Relaxed structures: Fm-3m Al(100) on I4/mcm TlInSe2(110)

15 cells of Al(100) on 3 of TlInSe2(110), with [035] along [1-10]; the film is strained by +1.5% and −2.4% in the plane and +0.7% along its normal. The learned potential PET-MAD placed the film on the substrate, for up to three pairs of terminations. DFT then relaxed up to 6 Å on each side of the interface, with the rest of the substrate held and the rest of the film rigid, and the same atoms of each slab alone.

The interface (Al90In24Se48Tl24), relaxed in r2SCAN+rVV10:
186
Lattice="-9.7794 5.8835 0 -0.4198 -11.767 0 0 0 48" pbc="T T F"
Tl -4.439 -7.411 6.581
Tl -7.558 -1.527 6.581
Tl -0.899 -1.527 6.581
Se -5.977 -4.42 7.093
Se -9.097 1.463 7.093
Se -2.438 1.463 7.093
In -1.911 -8.897 9.066
Se -6.04 -8.302 9.104
Se -2.818 -6.419 9.089
In -6.948 -5.819 9.062
In -0.289 -5.819 9.062
In -5.031 -3.014 9.066
Se -9.16 -2.418 9.104
Se -2.5 -2.418 9.104
Se -5.938 -0.535 9.089
In -3.409 0.064 9.062
In -8.151 2.87 9.066
Se -9.058 5.348 9.089
Se -5.988 -4.419 11.062
Se -9.108 1.464 11.062
Se -2.449 1.464 11.062
Tl -4.425 -7.354 11.958
Tl -9.314 -4.413 11.958
Tl -2.655 -4.413 11.958
Tl -7.544 -1.471 11.958
Tl -0.885 -1.471 11.958
Tl -5.775 1.471 11.958
Se -1.095 -7.354 12.83
Se -4.215 -1.471 12.83
Se -7.335 4.413 12.83
In -1.98 -8.825 14.811
In -6.869 -5.884 14.811
In -0.21 -5.884 14.811
Se -4.287 -5.434 14.811
Se -7.682 -3.391 14.811
Se -1.023 -3.391 14.811
In -5.1 -2.942 14.811
In -3.33 0 14.811
Se -7.407 0.449 14.811
Se -0.747 0.449 14.811
Se -4.143 2.492 14.811
In -8.22 2.942 14.811
Se -1.095 -7.354 16.793
Se -4.215 -1.471 16.793
Se -7.335 4.413 16.793
Tl -4.425 -7.354 17.665
Tl -9.314 -4.413 17.665
Tl -2.655 -4.413 17.665
Tl -7.544 -1.471 17.665
Tl -0.885 -1.471 17.665
Tl -5.775 1.471 17.665
Se -5.984 -4.413 18.536
Se -9.104 1.471 18.536
Se -2.445 1.471 18.536
In -1.98 -8.825 20.518
Se -2.793 -6.333 20.518
In -6.869 -5.884 20.518
In -0.21 -5.884 20.518
In -5.1 -2.942 20.518
Se -9.176 -2.492 20.518
Se -2.517 -2.492 20.518
Se -5.913 -0.449 20.518
In -3.33 0 20.518
In -8.22 2.942 20.518
Se -5.637 3.391 20.518
Se -9.033 5.434 20.518
Se -5.984 -4.413 22.499
Se -9.104 1.471 22.499
Se -2.445 1.471 22.499
Tl -4.425 -7.354 23.371
Tl -9.314 -4.413 23.371
Tl -2.655 -4.413 23.371
Tl -7.544 -1.471 23.371
Tl -0.885 -1.471 23.371
Tl -5.775 1.471 23.371
Se -1.102 -7.367 24.188
Se -4.2 -1.467 24.255
Se -7.352 4.395 24.259
In -2.019 -8.808 26.179
In -6.841 -5.932 26.23
Se -4.295 -5.414 26.155
Se -7.683 -3.431 26.158
Se -1.041 -3.438 26.241
In -5.139 -2.913 26.216
In -9.958 -0.041 26.169
In -3.27 -0.042 26.248
Se -7.407 0.471 26.189
Se -4.149 2.441 26.203
In -8.273 2.959 26.246
Se -1.145 -11.288 26.257
Se -7.746 -7.355 28.244
Se -1.099 -7.358 28.156
Se -4.228 -1.506 28.239
Tl -2.721 -4.615 28.641
Tl -5.79 1.426 28.648
Tl -9.23 -4.202 28.68
Al -7.111 -7.458 31.131
Al -4.865 -1.543 31.133
Al -3.082 -7.411 31.314
Al -5.041 -5.494 31.299
Al -6.935 -3.511 31.293
Al -8.896 -1.59 31.316
Al -0.893 -1.562 31.318
Al -6.87 0.343 31.345
Al -2.811 0.421 31.308
Al -8.748 2.342 31.303
Al -4.688 2.42 31.349
Al -1.206 -9.415 31.37
Al -9.04 -5.517 31.401
Al -0.998 -5.473 31.369
Al -2.946 -3.493 31.409
Al -5.098 -7.432 33.342
Al -1.101 -7.444 33.348
Al -7.016 -5.494 33.315
Al -3.033 -5.477 33.342
Al -8.947 -3.529 33.335
Al -4.967 -3.513 33.32
Al -6.882 -1.573 33.34
Al -2.908 -1.54 33.333
Al -4.827 0.396 33.29
Al -6.733 2.365 33.288
Al -8.653 4.301 33.328
Al -3.17 -9.406 33.362
Al -0.952 -3.507 33.363
Al -8.808 0.402 33.358
Al -0.828 0.384 33.364
Al -1.166 -9.406 35.392
Al -7.094 -7.445 35.368
Al -3.103 -7.445 35.386
Al -9.023 -5.488 35.382
Al -5.023 -5.474 35.383
Al -1.033 -5.484 35.392
Al -6.957 -3.532 35.382
Al -2.957 -3.518 35.382
Al -8.877 -1.561 35.385
Al -4.886 -1.559 35.37
Al -0.89 -1.561 35.395
Al -6.806 0.407 35.376
Al -2.826 0.401 35.39
Al -8.735 2.36 35.391
Al -4.755 2.354 35.376
Al -3.168 -9.406 37.38
Al -5.096 -7.445 37.38
Al -1.1 -7.445 37.38
Al -7.024 -5.484 37.38
Al -3.028 -5.484 37.38
Al -8.952 -3.522 37.38
Al -4.956 -3.522 37.38
Al -0.96 -3.522 37.38
Al -6.884 -1.561 37.38
Al -2.888 -1.561 37.38
Al -8.812 0.4 37.38
Al -4.816 0.4 37.38
Al -0.821 0.4 37.38
Al -6.744 2.361 37.38
Al -8.672 4.322 37.38
Al -1.17 -9.405 39.401
Al -7.094 -7.444 39.401
Al -3.098 -7.444 39.401
Al -9.021 -5.483 39.401
Al -5.026 -5.483 39.401
Al -1.03 -5.483 39.401
Al -6.954 -3.522 39.401
Al -2.958 -3.522 39.401
Al -8.882 -1.561 39.401
Al -4.886 -1.561 39.401
Al -0.89 -1.561 39.401
Al -6.814 0.401 39.401
Al -2.818 0.401 39.401
Al -8.742 2.362 39.401
Al -4.746 2.362 39.401
Al -3.167 -9.406 41.438
Al -5.095 -7.445 41.438
Al -1.099 -7.445 41.438
Al -7.023 -5.484 41.438
Al -3.027 -5.484 41.438
Al -8.951 -3.523 41.438
Al -4.955 -3.523 41.438
Al -0.959 -3.523 41.438
Al -6.883 -1.562 41.438
Al -2.887 -1.562 41.438
Al -8.811 0.4 41.438
Al -4.815 0.4 41.438
Al -0.819 0.4 41.438
Al -6.743 2.361 41.438
Al -8.671 4.322 41.438

The strained slab of Fm-3m Al(100) alone (Al90), relaxed in r2SCAN+rVV10:
90
Lattice="-9.7794 5.8835 0 -0.4198 -11.767 0 0 0 24" pbc="T T F"
Al -1.169 -9.408 6.951
Al -7.093 -7.447 6.951
Al -3.097 -7.447 6.951
Al -9.021 -5.486 6.951
Al -5.025 -5.486 6.951
Al -1.029 -5.486 6.951
Al -6.953 -3.525 6.951
Al -2.957 -3.525 6.951
Al -8.881 -1.564 6.951
Al -4.885 -1.563 6.951
Al -0.89 -1.563 6.951
Al -6.813 0.398 6.951
Al -2.817 0.398 6.951
Al -8.741 2.359 6.951
Al -4.745 2.359 6.951
Al -3.167 -9.408 8.971
Al -5.095 -7.447 8.971
Al -1.1 -7.447 8.971
Al -7.023 -5.486 8.971
Al -3.027 -5.486 8.971
Al -8.951 -3.525 8.971
Al -4.955 -3.525 8.971
Al -0.96 -3.525 8.971
Al -6.883 -1.563 8.971
Al -2.888 -1.564 8.971
Al -8.811 0.398 8.971
Al -4.816 0.398 8.971
Al -0.82 0.398 8.971
Al -6.743 2.359 8.971
Al -8.671 4.32 8.971
Al -1.17 -9.408 11.02
Al -7.094 -7.447 11.02
Al -3.098 -7.447 11.02
Al -9.021 -5.486 11.02
Al -5.026 -5.486 11.02
Al -1.03 -5.486 11.02
Al -6.954 -3.524 11.02
Al -2.958 -3.524 11.02
Al -8.882 -1.563 11.02
Al -4.886 -1.563 11.02
Al -0.89 -1.563 11.02
Al -6.814 0.398 11.02
Al -2.818 0.398 11.02
Al -8.742 2.359 11.02
Al -4.746 2.359 11.02
Al -3.168 -9.408 13.012
Al -5.096 -7.447 13.012
Al -1.101 -7.447 13.012
Al -7.024 -5.486 13.012
Al -3.029 -5.486 13.012
Al -8.952 -3.524 13.012
Al -4.956 -3.524 13.012
Al -0.961 -3.524 13.012
Al -6.884 -1.563 13.012
Al -2.889 -1.563 13.012
Al -8.812 0.398 13.012
Al -4.816 0.398 13.012
Al -0.821 0.398 13.012
Al -6.744 2.359 13.012
Al -8.672 4.32 13.012
Al -1.17 -9.407 15.032
Al -7.094 -7.446 15.032
Al -3.098 -7.446 15.032
Al -9.022 -5.485 15.032
Al -5.026 -5.485 15.032
Al -1.03 -5.485 15.032
Al -6.954 -3.524 15.032
Al -2.958 -3.524 15.032
Al -8.882 -1.563 15.032
Al -4.886 -1.563 15.032
Al -0.89 -1.563 15.032
Al -6.814 0.398 15.032
Al -2.818 0.398 15.032
Al -8.742 2.36 15.032
Al -4.746 2.36 15.032
Al -3.167 -9.408 17.069
Al -5.095 -7.447 17.069
Al -1.099 -7.447 17.069
Al -7.023 -5.486 17.069
Al -3.027 -5.486 17.069
Al -8.951 -3.525 17.069
Al -4.955 -3.525 17.069
Al -0.959 -3.525 17.069
Al -6.883 -1.564 17.069
Al -2.887 -1.564 17.069
Al -8.811 0.397 17.069
Al -4.815 0.397 17.069
Al -0.82 0.397 17.069
Al -6.743 2.359 17.069
Al -8.671 4.32 17.069
